Relaxed structures from a DFT study of the reaction O-H* + SiMe3Cl + NMe3 → O-SiMe3* + NMe3·HCl (first ligand exchange) on α-cristobalite SiO2(101) with 4.9 single silanols per nm²

They can include metastable forms and reference structures, such as a clean host or a free molecule. Learned potentials proposed many of the starting structures, and made any amorphous part.

A slab (C6ClH34NO64Si33), relaxed in r2SCAN+rVV10 with the first 40 atoms held:
139
Lattice="12.8567 0 0 -2.0524 12.6918 0 0 0 27.5" pbc="T T F"
H 7.08 2.814 6
H 3.353 5.987 6
H -0.375 9.16 6
H 8.755 12.333 6
H 1.73 0.184 6.474
H 10.859 3.357 6.474
H 7.132 6.53 6.474
H 3.405 9.703 6.474
O 5.86 1.102 7.332
O 2.133 4.275 7.332
O 11.262 7.448 7.332
O 7.535 10.621 7.332
Si 6.589 2.542 7.355
Si 2.862 5.715 7.355
Si -0.866 8.888 7.355
Si 8.264 12.061 7.355
Si 2.254 0.295 7.843
O 9.267 0.518 7.773
Si 11.383 3.467 7.843
O 5.539 3.691 7.773
Si 7.656 6.64 7.843
O 1.812 6.864 7.773
Si 3.929 9.813 7.843
O 10.941 10.037 7.773
O 0 2.816 7.898
O 9.129 5.989 7.898
O 5.402 9.162 7.898
O 1.675 12.335 7.898
Si 5.232 0.017 8.345
O 2.383 1.84 8.29
Si 1.505 3.19 8.345
O 11.512 5.013 8.29
Si 10.634 6.363 8.345
O 7.785 8.186 8.29
Si 6.907 9.536 8.345
O 4.058 11.358 8.29
O 7.806 2.577 8.414
O 4.078 5.75 8.414
O 0.351 8.923 8.414
O 9.481 12.096 8.414
Si 10.777 11.239 8.844
Si 9.106 1.718 8.852
O 10.407 2.676 8.863
Si 5.377 4.893 8.856
O 6.682 5.846 8.864
Si 1.648 8.067 8.854
O 2.956 9.015 8.865
O -0.773 12.19 8.865
O 5.281 0.638 9.833
O 1.541 3.825 9.827
O 10.638 6.993 9.832
O 6.957 10.153 9.83
O 8.93 1.134 10.349
O 10.539 10.663 10.33
O 5.178 4.345 10.365
O 1.421 7.526 10.36
O 0.08 2.144 11.214
Si 4.63 0.369 11.281
Si 0.874 3.554 11.264
O 9.207 5.345 11.291
Si 9.994 6.761 11.292
O 5.494 8.504 11.275
Si 6.301 9.909 11.276
O 1.811 11.639 11.254
O 3.6 1.571 11.601
O -0.142 4.758 11.614
O 5.289 11.131 11.574
O 8.992 7.97 11.657
Si 11.087 10.858 11.836
Si 9.41 1.346 11.882
Si 5.645 4.526 11.907
Si 1.923 7.7 11.889
O 3.397 7.071 12.047
O -0.308 10.2 11.97
O 10.883 0.737 12.136
O 7.12 3.909 12.123
O -1.629 12.422 12.226
O 9.505 2.911 12.256
O 5.744 6.078 12.347
O 5.786 0.391 12.417
Si 12.436 1.099 12.354
O 2.023 3.536 12.403
Si 8.664 4.284 12.394
O 11.18 6.76 12.395
Si 4.924 7.468 12.39
O 2.029 9.241 12.367
O 7.45 9.927 12.41
Si 1.2 10.641 12.38
Si 5.066 12.219 12.745
O 8.365 0.559 12.836
Si 3.355 2.682 12.751
O 4.6 3.71 12.837
Si -0.369 5.884 12.754
O 0.903 6.88 12.849
Si 8.796 9.112 12.798
O 10.063 10.112 12.837
O -0.182 1.777 13.822
O 1.286 11.402 13.796
O 8.824 4.902 13.888
O 5.128 8.103 13.873
H 4.972 9.049 13.999
H 0.734 1.757 14.134
O 4.905 11.354 14.11
H 3.33 1.006 14.23
O 3.046 1.93 14.165
H 9.716 5.138 14.17
O -0.697 5.171 14.182
H -0.416 4.256 14.286
O 8.682 8.486 14.286
H 6.544 2.243 14.367
H -0.355 8.622 14.433
H 7.892 7.973 14.478
H 1.001 10.845 14.631
H 4.427 11.733 14.862
H 1.942 8.469 15.124
H -1.425 9.82 15.174
C 6.492 2.735 15.34
H 7.143 3.613 15.294
C -0.591 9.144 15.361
H 8.757 0.323 15.489
H 5.464 3.073 15.484
N 0.578 9.906 15.806
C 1.72 9.021 16.037
H -0.898 8.402 16.111
H 2.592 9.617 16.31
C 8.705 0.873 16.43
H 9.45 1.673 16.385
Si 7.025 1.609 16.702
Cl 3.592 12.686 16.698
H 1.515 8.301 16.841
H -0.554 11.37 16.782
C 0.267 10.687 17
H 8.982 0.196 17.24
H 1.14 11.269 17.294
H -0.027 10.04 17.838
C 6.861 2.39 18.38
H 5.847 2.758 18.544
H 7.545 3.239 18.461
H 7.102 1.683 19.176

A slab (C6ClH34NO64Si33), relaxed in r2SCAN+rVV10 with the first 40 atoms held:
139
Lattice="12.8567 0 0 -2.0524 12.6918 0 0 0 27.5" pbc="T T F"
H 7.08 2.814 6
H 3.353 5.987 6
H -0.375 9.16 6
H 8.755 12.333 6
H 1.73 0.184 6.474
H 10.859 3.357 6.474
H 7.132 6.53 6.474
H 3.405 9.703 6.474
O 5.86 1.102 7.332
O 2.133 4.275 7.332
O 11.262 7.448 7.332
O 7.535 10.621 7.332
Si 6.589 2.542 7.355
Si 2.862 5.715 7.355
Si -0.866 8.888 7.355
Si 8.264 12.061 7.355
Si 2.254 0.295 7.843
O 9.267 0.518 7.773
Si 11.383 3.467 7.843
O 5.539 3.691 7.773
Si 7.656 6.64 7.843
O 1.812 6.864 7.773
Si 3.929 9.813 7.843
O 10.941 10.037 7.773
O 0 2.816 7.898
O 9.129 5.989 7.898
O 5.402 9.162 7.898
O 1.675 12.335 7.898
Si 5.232 0.017 8.345
O 2.383 1.84 8.29
Si 1.505 3.19 8.345
O 11.512 5.013 8.29
Si 10.634 6.363 8.345
O 7.785 8.186 8.29
Si 6.907 9.536 8.345
O 4.058 11.358 8.29
O 7.806 2.577 8.414
O 4.078 5.75 8.414
O 0.351 8.923 8.414
O 9.481 12.096 8.414
Si 1.647 8.064 8.85
Si 10.779 11.238 8.848
Si 9.108 1.721 8.853
O 10.408 2.678 8.863
Si 5.378 4.893 8.852
O 6.68 5.849 8.863
O 2.953 9.016 8.866
O -0.774 12.192 8.865
O 5.236 0.642 9.834
O 1.541 3.841 9.818
O 10.671 7.013 9.819
O 6.923 10.149 9.84
O 1.422 7.473 10.335
O 10.559 10.664 10.34
O 8.942 1.158 10.359
O 5.2 4.316 10.351
O 0.137 2.13 11.22
O 9.212 5.342 11.211
Si 4.612 0.406 11.304
Si 0.882 3.566 11.257
Si 9.999 6.757 11.255
O 5.458 8.545 11.326
Si 6.279 9.94 11.304
O 1.795 11.674 11.323
O -0.172 4.743 11.597
O 8.983 7.958 11.603
O 5.305 11.182 11.636
O 3.594 1.613 11.656
Si 9.442 1.377 11.886
Si 5.68 4.543 11.881
Si 1.924 7.657 11.861
Si 11.089 10.845 11.857
O 3.39 7.012 12.045
O -0.305 10.195 12.022
O 10.914 0.767 12.132
O 7.153 3.932 12.134
O 9.547 2.945 12.264
O 5.792 6.108 12.254
O 2.043 9.207 12.276
O -1.63 12.405 12.26
O 5.804 0.463 12.396
Si 12.47 1.103 12.367
O 2.036 3.611 12.386
Si 8.699 4.314 12.359
O 11.158 6.753 12.387
Si 4.903 7.453 12.389
O 7.45 9.921 12.424
Si 1.222 10.603 12.403
Si -0.389 5.872 12.735
Si 3.361 2.764 12.772
O 4.633 3.761 12.837
O 0.889 6.859 12.828
Si 8.784 9.071 12.766
O 10.045 10.083 12.832
Si 5.077 12.307 12.781
O 8.405 0.608 12.854
O -0.143 1.794 13.826
O 8.929 5.024 13.816
O 4.94 8.038 13.9
O 1.398 11.244 13.864
H 0.771 1.769 14.145
H 9.847 5.022 14.125
O 2.988 2.135 14.222
O -0.741 5.158 14.16
H 8.638 7.384 14.218
O 8.572 8.345 14.203
H 5.729 8.499 14.199
O 4.89 11.642 14.245
H -0.392 4.27 14.298
H 6.848 2.195 14.447
H -0.399 8.563 14.356
H 3.978 11.534 14.539
H 3.564 1.478 14.637
H 1.076 10.681 14.668
H 1.899 8.25 15.036
H 5.771 3.376 15.192
H -1.413 9.742 15.198
C -0.61 9.016 15.325
C 6.654 2.758 15.362
H 7.504 3.428 15.521
N 0.591 9.687 15.825
H -0.948 8.23 16.015
C 1.69 8.737 15.988
H 6.057 12.636 16.241
H 2.587 9.269 16.308
Cl 4.796 0.373 16.37
H 1.448 7.965 16.731
Si 6.43 1.642 16.82
H -0.459 11.138 16.908
C 7.889 0.542 17.127
C 0.308 10.382 17.077
H 8.768 1.149 17.361
H 1.211 10.874 17.434
H -0.048 9.686 17.85
H 5.658 12.558 17.966
H 5.02 3.167 18.157
C 5.923 2.583 18.341
H 6.718 3.275 18.634
H 5.732 1.913 19.18

A slab (C6ClH34NO64Si33), relaxed in r2SCAN+rVV10 with the first 40 atoms held:
139
Lattice="12.8567 0 0 -2.0524 12.6918 0 0 0 27.5" pbc="T T F"
H 7.08 2.814 6
H 3.353 5.987 6
H -0.375 9.16 6
H 8.755 12.333 6
H 1.73 0.184 6.474
H 10.859 3.357 6.474
H 7.132 6.53 6.474
H 3.405 9.703 6.474
O 5.86 1.102 7.332
O 2.133 4.275 7.332
O 11.262 7.448 7.332
O 7.535 10.621 7.332
Si 6.589 2.542 7.355
Si 2.862 5.715 7.355
Si -0.866 8.888 7.355
Si 8.264 12.061 7.355
Si 2.254 0.295 7.843
O 9.267 0.518 7.773
Si 11.383 3.467 7.843
O 5.539 3.691 7.773
Si 7.656 6.64 7.843
O 1.812 6.864 7.773
Si 3.929 9.813 7.843
O 10.941 10.037 7.773
O 0 2.816 7.898
O 9.129 5.989 7.898
O 5.402 9.162 7.898
O 1.675 12.335 7.898
Si 5.232 0.017 8.345
O 2.383 1.84 8.29
Si 1.505 3.19 8.345
O 11.512 5.013 8.29
Si 10.634 6.363 8.345
O 7.785 8.186 8.29
Si 6.907 9.536 8.345
O 4.058 11.358 8.29
O 7.806 2.577 8.414
O 4.078 5.75 8.414
O 0.351 8.923 8.414
O 9.481 12.096 8.414
Si 10.775 11.238 8.846
Si 9.107 1.72 8.851
O 10.408 2.677 8.863
Si 5.377 4.891 8.858
O 6.681 5.845 8.865
Si 1.649 8.069 8.856
O 2.957 9.015 8.864
O -0.775 12.188 8.866
O 5.29 0.645 9.825
O 1.532 3.817 9.832
O 10.673 6.998 9.824
O 6.919 10.156 9.837
O 10.515 10.658 10.329
O 8.935 1.154 10.354
O 5.179 4.331 10.364
O 1.437 7.539 10.37
O 0.101 2.119 11.242
O 9.207 5.308 11.203
O 1.796 11.635 11.204
Si 4.622 0.364 11.262
Si 0.881 3.54 11.276
Si 9.991 6.725 11.252
O 5.512 8.471 11.283
Si 6.284 9.896 11.295
O 3.584 1.566 11.565
O -0.142 4.741 11.629
O 8.962 7.918 11.59
O 5.265 11.092 11.666
Si 11.059 10.822 11.841
Si 9.405 1.36 11.89
Si 5.642 4.501 11.909
Si 1.908 7.725 11.909
O -0.323 10.192 11.946
O 7.13 3.918 12.13
O 3.38 7.104 12.111
O 10.874 0.747 12.152
O 9.516 2.923 12.285
O 5.727 6.057 12.341
O -1.676 12.378 12.262
O 5.771 0.393 12.398
Si 12.432 1.08 12.379
O 2.04 3.54 12.405
Si 8.675 4.297 12.36
O 11.142 6.727 12.39
Si 4.923 7.455 12.406
O 2.003 9.265 12.392
O 7.46 9.908 12.41
Si 1.175 10.667 12.355
Si 3.356 2.652 12.742
O 8.352 0.58 12.828
O 4.616 3.665 12.843
Si -0.386 5.879 12.752
O 0.871 6.893 12.843
Si 8.775 9.03 12.754
O 10.056 10.017 12.825
Si 5.046 12.245 12.788
O 1.242 11.486 13.736
O -0.169 1.751 13.848
O 8.894 5.027 13.808
O 5.049 8.15 13.873
H 3.251 0.909 14.119
H 0.755 1.736 14.138
O 3.026 1.855 14.125
H 9.797 4.988 14.151
O -0.724 5.179 14.187
H 8.678 7.342 14.214
O 8.518 8.294 14.18
H -0.364 4.297 14.335
H 5.916 8.191 14.296
O 4.855 11.611 14.263
H 4.994 10.668 14.398
H 7.813 11.757 14.474
H 1.207 10.935 14.638
H 0.43 8.46 14.818
H 2.755 8.939 15.225
H 9.136 10.856 15.232
H -0.824 9.544 15.447
C 8.428 11.675 15.371
H 8.998 12.605 15.464
C 0.136 9.074 15.669
N 1.146 10.108 15.896
C 2.473 9.525 16.101
H 3.202 10.324 16.231
H 7.597 0.235 16.354
H 0.021 8.424 16.546
Cl 6.242 9.672 16.601
H -0.198 11.435 16.797
Si 7.398 11.405 16.887
H 2.495 8.875 16.986
C 0.772 10.98 17.005
H 1.516 11.769 17.112
C 8.265 0.105 17.206
H 8.812 1.039 17.36
H 0.706 10.425 17.951
H 5.609 12.607 18.096
H 9.118 10.195 18.181
C 8.472 11.055 18.367
H 9.109 11.916 18.583
H 7.875 10.844 19.256

A slab (C6ClH34NO64Si33), relaxed in r2SCAN+rVV10 with the first 40 atoms held:
139
Lattice="12.8567 0 0 -2.0524 12.6918 0 0 0 27.5" pbc="T T F"
H 7.08 2.814 6
H 3.353 5.987 6
H -0.375 9.16 6
H 8.755 12.333 6
H 1.73 0.184 6.474
H 10.859 3.357 6.474
H 7.132 6.53 6.474
H 3.405 9.703 6.474
O 5.86 1.102 7.332
O 2.133 4.275 7.332
O 11.262 7.448 7.332
O 7.535 10.621 7.332
Si 6.589 2.542 7.355
Si 2.862 5.715 7.355
Si -0.866 8.888 7.355
Si 8.264 12.061 7.355
Si 2.254 0.294 7.843
O 9.266 0.518 7.774
Si 11.383 3.467 7.843
O 5.539 3.691 7.774
Si 7.656 6.64 7.843
O 1.812 6.864 7.774
Si 3.929 9.813 7.843
O 10.942 10.037 7.774
O 0 2.816 7.898
O 9.129 5.989 7.898
O 5.402 9.162 7.898
O 1.675 12.335 7.898
Si 5.232 0.017 8.345
O 2.383 1.84 8.29
Si 1.505 3.19 8.345
O 11.512 5.013 8.29
Si 10.634 6.363 8.345
O 7.785 8.186 8.29
Si 6.907 9.536 8.345
O 4.058 11.358 8.29
O 7.806 2.577 8.414
O 4.078 5.75 8.414
O 0.351 8.923 8.414
O 9.48 12.096 8.414
Si 1.648 8.066 8.844
Si 9.104 1.72 8.857
O 10.409 2.672 8.865
Si 5.374 4.892 8.852
O 6.681 5.843 8.865
O 2.954 9.018 8.865
Si 10.782 11.238 8.852
O -0.775 12.196 8.864
O 5.268 0.674 9.815
O 1.517 3.825 9.829
O 10.672 6.989 9.829
O 6.93 10.151 9.839
O 5.15 4.321 10.345
O 1.421 7.486 10.33
O 10.617 10.655 10.35
O 8.913 1.166 10.367
O 1.831 11.639 11.209
Si 4.621 0.386 11.256
O 0.117 2.153 11.284
Si 0.886 3.578 11.291
O 9.243 5.319 11.27
Si 10.038 6.732 11.285
O 5.574 8.46 11.322
Si 6.319 9.891 11.309
O 3.566 1.551 11.621
O 9.018 7.933 11.631
O -0.128 4.775 11.663
O 5.287 11.087 11.658
Si 1.989 7.666 11.831
Si 9.409 1.345 11.9
Si 5.677 4.482 11.867
Si -1.73 10.852 11.875
O 7.154 3.852 12.003
O 3.446 6.998 11.962
O 10.883 0.723 12.104
O -0.247 10.256 12.101
O 2.134 9.224 12.236
O 9.513 2.897 12.339
O 5.796 6.023 12.327
Si 1.305 10.604 12.347
O -1.644 12.415 12.267
O 5.792 0.422 12.369
Si 12.425 1.097 12.389
O 2.077 3.59 12.389
Si 8.669 4.273 12.372
O 11.204 6.747 12.403
Si 4.956 7.414 12.403
O 7.51 9.948 12.409
Si 3.371 2.695 12.752
O 4.667 3.657 12.831
Si -0.314 5.926 12.795
O 0.964 6.916 12.832
Si 8.82 9.063 12.77
O 10.109 10.039 12.83
Si 5.043 12.242 12.763
O 8.383 0.528 12.856
O 1.535 11.285 13.813
O 12.569 1.735 13.877
O 8.85 4.901 13.861
O 5.041 8.09 13.854
H 8.645 5.833 14.001
H 2.453 11.281 14.124
H 0.605 1.961 14.169
O 3.034 2.002 14.187
O 8.61 8.29 14.184
O 4.64 11.596 14.202
H 3.314 1.086 14.303
O -0.429 5.309 14.287
H 2.653 5.751 14.416
H 8.347 11.892 14.388
H 11.641 4.79 14.476
H 5.151 10.85 14.545
H 4.543 7.625 14.632
H 7.917 8.629 14.766
H 4.101 4.993 15.106
H 1.969 7.916 15.165
C 3.242 5.628 15.324
H 9.573 10.994 15.294
C 8.863 11.821 15.349
H 11.482 0.055 15.478
N 3.708 6.934 15.796
H 7.988 0.47 15.917
H 2.615 5.129 16.077
C 2.581 7.826 16.062
H 2.958 8.813 16.336
Cl 6.524 9.87 16.255
H 5.416 6.171 16.735
Si 7.661 11.602 16.732
C 8.505 0.309 16.864
H 1.95 7.447 16.878
C 4.545 6.779 16.981
H 9.041 1.228 17.118
H 4.886 7.757 17.319
H 7.756 0.125 17.637
H 3.995 6.292 17.8
H 9.134 10.346 18.265
C 8.485 11.219 18.352
H 9.101 12.066 18.667
H 7.752 11.024 19.136

A slab (H16O64Si32), relaxed in r2SCAN+rVV10 with the first 40 atoms held:
112
Lattice="12.8567 0 0 -2.0524 12.6918 0 0 0 27.5" pbc="T T F"
H 7.08 2.814 6
H 3.353 5.987 6
H -0.375 9.16 6
H 8.755 12.333 6
H 1.73 0.184 6.474
H 10.859 3.357 6.474
H 7.132 6.53 6.474
H 3.405 9.703 6.474
O 5.86 1.102 7.332
O 2.133 4.275 7.332
O 11.262 7.448 7.332
O 7.535 10.621 7.332
Si 6.589 2.542 7.355
Si 2.862 5.715 7.355
Si -0.866 8.888 7.355
Si 8.264 12.061 7.355
Si 2.254 0.294 7.843
O 9.266 0.518 7.774
Si 11.383 3.467 7.843
O 5.539 3.691 7.774
Si 7.656 6.64 7.843
O 1.812 6.864 7.774
Si 3.929 9.813 7.843
O 10.942 10.037 7.774
O 0 2.816 7.898
O 9.129 5.989 7.898
O 5.402 9.162 7.898
O 1.675 12.335 7.898
Si 5.232 0.017 8.345
O 2.383 1.84 8.29
Si 1.505 3.19 8.345
O 11.512 5.013 8.29
Si 10.634 6.363 8.345
O 7.785 8.186 8.29
Si 6.907 9.536 8.345
O 4.058 11.358 8.29
O 7.806 2.577 8.414
O 4.078 5.75 8.414
O 0.351 8.923 8.414
O 9.48 12.096 8.414
Si 1.648 8.066 8.846
Si 9.104 1.719 8.857
O 10.408 2.673 8.864
Si 5.374 4.893 8.853
O 6.68 5.845 8.866
O 2.955 9.016 8.865
Si 10.782 11.239 8.85
O -0.774 12.195 8.863
O 5.274 0.666 9.819
O 1.514 3.831 9.826
O 10.665 6.987 9.831
O 6.948 10.143 9.841
O 1.419 7.49 10.334
O 10.612 10.656 10.347
O 8.905 1.158 10.36
O 5.149 4.338 10.354
O 1.809 11.65 11.209
Si 4.619 0.388 11.261
O 0.086 2.174 11.269
Si 0.873 3.589 11.285
O 9.217 5.331 11.277
Si 10.024 6.735 11.285
O 5.523 8.474 11.29
Si 6.316 9.886 11.299
O 3.581 1.57 11.614
O -0.134 4.795 11.65
O 9.004 7.947 11.618
O 5.296 11.091 11.635
Si 1.956 7.677 11.846
Si 9.402 1.34 11.894
Si 5.661 4.484 11.882
Si -1.734 10.882 11.868
O 7.139 3.862 12.024
O 3.417 7.005 11.986
O 10.875 0.716 12.087
O -0.264 10.262 12.107
O 2.122 9.238 12.234
O -1.632 12.446 12.238
O 9.506 2.897 12.315
O 5.777 6.036 12.346
Si 1.289 10.616 12.349
O 5.784 0.399 12.383
Si 12.41 1.113 12.378
O 2.06 3.587 12.382
Si 8.663 4.27 12.376
O 11.182 6.75 12.409
Si 4.932 7.414 12.357
O 7.475 9.887 12.429
O 8.369 0.534 12.847
Si 3.355 2.698 12.756
O 4.642 3.677 12.842
Si -0.331 5.926 12.8
O 0.928 6.938 12.84
Si 8.836 9.076 12.764
O 10.082 10.101 12.832
Si 5.048 12.231 12.759
O 5.056 8.161 13.804
O 1.513 11.301 13.813
O 12.54 1.739 13.867
O 8.86 4.879 13.869
H 8.671 5.811 14.022
H 2.422 11.283 14.144
H 0.571 1.917 14.201
O 3.011 1.986 14.177
O 8.693 8.305 14.194
O 4.687 11.515 14.179
H 3.306 1.078 14.299
O -0.451 5.294 14.28
H 5.076 10.647 14.332
H 11.695 4.666 14.441
H 4.993 7.618 14.592
H 9.263 8.6 14.906

A slab (C3H24O64Si33), relaxed in r2SCAN+rVV10 with the first 40 atoms held:
124
Lattice="12.8567 0 0 -2.0524 12.6918 0 0 0 27.5" pbc="T T F"
H 7.08 2.814 6
H 3.353 5.987 6
H -0.375 9.16 6
H 8.755 12.333 6
H 1.73 0.184 6.474
H 10.859 3.357 6.474
H 7.132 6.53 6.474
H 3.405 9.703 6.474
O 5.86 1.102 7.332
O 2.133 4.275 7.332
O 11.262 7.448 7.332
O 7.535 10.621 7.332
Si 6.589 2.542 7.355
Si 2.862 5.715 7.355
Si -0.866 8.888 7.355
Si 8.264 12.061 7.355
Si 2.254 0.295 7.843
O 9.267 0.518 7.773
Si 11.383 3.467 7.843
O 5.539 3.691 7.773
Si 7.656 6.64 7.843
O 1.812 6.864 7.773
Si 3.929 9.813 7.843
O 10.941 10.037 7.773
O 0 2.816 7.898
O 9.129 5.989 7.898
O 5.402 9.162 7.898
O 1.675 12.335 7.898
Si 5.232 0.017 8.345
O 2.383 1.84 8.29
Si 1.505 3.19 8.345
O 11.512 5.013 8.29
Si 10.634 6.363 8.345
O 7.785 8.186 8.29
Si 6.907 9.536 8.345
O 4.058 11.358 8.29
O 7.806 2.577 8.414
O 4.078 5.75 8.414
O 0.351 8.923 8.414
O 9.481 12.096 8.414
Si 10.774 11.238 8.847
Si 9.108 1.721 8.852
O 10.409 2.678 8.863
Si 5.378 4.893 8.855
O 6.681 5.847 8.863
Si 1.649 8.066 8.855
O 2.953 9.019 8.864
O -0.773 12.187 8.867
O 5.256 0.614 9.845
O 1.532 3.829 9.824
O 10.671 7.009 9.82
O 6.927 10.174 9.825
O 10.517 10.668 10.335
O 8.94 1.157 10.356
O 5.19 4.332 10.36
O 1.449 7.506 10.358
O 0.136 2.114 11.236
O 9.21 5.33 11.206
O 5.47 8.514 11.241
Si 4.619 0.381 11.307
Si 0.877 3.554 11.266
Si 9.995 6.745 11.254
Si 6.263 9.928 11.27
O 1.757 11.67 11.327
O 3.613 1.608 11.624
O -0.172 4.733 11.611
O 8.97 7.942 11.592
O 5.257 11.14 11.618
Si 9.419 1.372 11.889
Si 5.671 4.54 11.895
Si 1.918 7.684 11.899
Si 11.04 10.829 11.854
O -0.351 10.174 11.977
O 10.892 0.762 12.141
O 7.145 3.933 12.13
O 3.398 7.087 12.118
O 9.532 2.938 12.27
O 5.778 6.105 12.285
O 2.007 9.234 12.347
O -1.665 12.381 12.281
O 5.777 0.397 12.434
Si 12.448 1.092 12.38
O 2.042 3.597 12.387
Si 8.692 4.311 12.362
O 11.152 6.748 12.385
Si 4.937 7.48 12.376
O 7.429 9.926 12.391
Si 1.151 10.608 12.39
Si -0.396 5.869 12.745
Si 8.74 9.053 12.749
O 8.363 0.603 12.831
Si 3.367 2.742 12.752
O 4.628 3.748 12.846
O 0.885 6.853 12.831
O 10.015 10.048 12.835
Si 5.075 12.256 12.786
O -0.162 1.782 13.839
O 8.913 5.031 13.811
O 5.109 8.182 13.838
O 1.208 11.273 13.857
H 0.755 1.779 14.149
O 3.009 2.028 14.175
H 9.811 4.976 14.167
O -0.748 5.16 14.17
H 6.007 8.203 14.196
O 8.415 8.316 14.162
O 4.954 11.555 14.237
H 3.405 1.164 14.335
H -0.398 4.275 14.321
H 8.696 7.397 14.252
H 4.771 10.61 14.263
H 0.15 8.453 14.747
H -1.237 9.545 14.849
C -0.285 9.28 15.314
Si 0.882 10.726 15.407
H 2.943 9.391 15.647
H -0.818 12.478 15.792
C 2.493 10.231 16.184
H 3.207 11.057 16.179
H -0.499 8.907 16.319
C 0.091 12.151 16.304
H 2.808 0.321 16.403
H 2.346 9.917 17.22
H -0.196 11.85 17.314

A slab (C3H24O64Si33), relaxed in r2SCAN+rVV10 with the first 40 atoms held:
124
Lattice="12.8567 0 0 -2.0524 12.6918 0 0 0 27.5" pbc="T T F"
H 7.08 2.814 6
H 3.353 5.987 6
H -0.375 9.16 6
H 8.755 12.333 6
H 1.73 0.184 6.474
H 10.859 3.357 6.474
H 7.132 6.53 6.474
H 3.405 9.703 6.474
O 5.86 1.102 7.332
O 2.133 4.275 7.332
O 11.262 7.448 7.332
O 7.535 10.621 7.332
Si 6.589 2.542 7.355
Si 2.862 5.715 7.355
Si -0.866 8.888 7.355
Si 8.264 12.061 7.355
Si 2.254 0.295 7.843
O 9.267 0.518 7.773
Si 11.383 3.467 7.843
O 5.539 3.691 7.773
Si 7.656 6.64 7.843
O 1.812 6.864 7.773
Si 3.929 9.813 7.843
O 10.941 10.037 7.773
O 0 2.816 7.898
O 9.129 5.989 7.898
O 5.402 9.162 7.898
O 1.675 12.335 7.898
Si 5.232 0.017 8.345
O 2.383 1.84 8.29
Si 1.505 3.19 8.345
O 11.512 5.013 8.29
Si 10.634 6.363 8.345
O 7.785 8.186 8.29
Si 6.907 9.536 8.345
O 4.058 11.358 8.29
O 7.806 2.577 8.414
O 4.078 5.75 8.414
O 0.351 8.923 8.414
O 9.481 12.096 8.414
Si 9.107 1.722 8.849
O 10.408 2.677 8.863
Si 5.377 4.89 8.852
O 6.679 5.848 8.863
Si 1.65 8.064 8.854
O 2.952 9.02 8.864
Si 10.78 11.238 8.854
O -0.774 12.194 8.864
O 5.254 0.659 9.822
O 1.526 3.831 9.824
O 10.662 7.012 9.819
O 6.894 10.166 9.833
O 5.189 4.296 10.342
O 8.929 1.157 10.351
O 1.455 7.493 10.354
O 10.587 10.676 10.358
O 0.054 2.183 11.241
O 9.151 5.387 11.218
O 1.727 11.693 11.232
Si 4.568 0.418 11.255
Si 0.847 3.597 11.261
Si 9.967 6.786 11.25
O 5.433 8.558 11.315
Si 6.235 9.964 11.292
O 3.546 1.629 11.573
O -0.169 4.809 11.585
O 8.968 8.012 11.567
O 5.248 11.199 11.626
Si 9.39 1.407 11.883
Si 5.648 4.527 11.879
Si 1.916 7.701 11.895
Si 11.05 10.891 11.897
O 7.123 3.927 12.149
O 10.847 0.782 12.173
O 9.523 2.979 12.23
O 5.76 6.098 12.216
O 3.379 7.082 12.154
O -0.335 10.285 12.15
O 2.033 9.269 12.265
O -1.692 12.457 12.274
O 5.713 0.444 12.394
Si 12.4 1.151 12.389
O 2.001 3.61 12.395
Si 8.664 4.339 12.362
O 11.116 6.781 12.389
Si 4.923 7.467 12.409
O 7.417 9.982 12.398
Si 1.216 10.654 12.373
Si 3.326 2.741 12.733
Si -0.415 5.922 12.739
Si 8.732 9.108 12.739
O 8.312 0.67 12.833
O 4.594 3.74 12.826
O 0.848 6.927 12.836
O 10 10.108 12.846
Si 5.015 12.327 12.768
O -0.217 1.843 13.847
O 8.9 5.029 13.822
O 1.456 11.347 13.834
O 5.12 8.046 13.91
O 2.993 1.992 14.142
O -0.766 5.183 14.147
O 8.399 8.346 14.14
H 3.319 1.09 14.244
H 0.692 1.806 14.177
H 9.809 4.996 14.152
H 8.7 7.434 14.234
H 6.03 8.189 14.2
H 2.347 11.241 14.192
O 4.778 11.646 14.203
H -0.41 4.298 14.285
H 7.732 12.054 14.914
H 7.458 10.381 15.414
H 7.624 1.538 15.707
C 7.248 11.423 15.664
Si 5.422 11.762 15.741
C 7.14 0.798 16.349
H 4.63 9.497 16.299
H 6.069 1.015 16.357
H 7.719 11.632 16.627
C 4.522 10.487 16.748
H 3.454 10.707 16.817
H 7.515 0.944 17.364
H 4.913 10.441 17.767
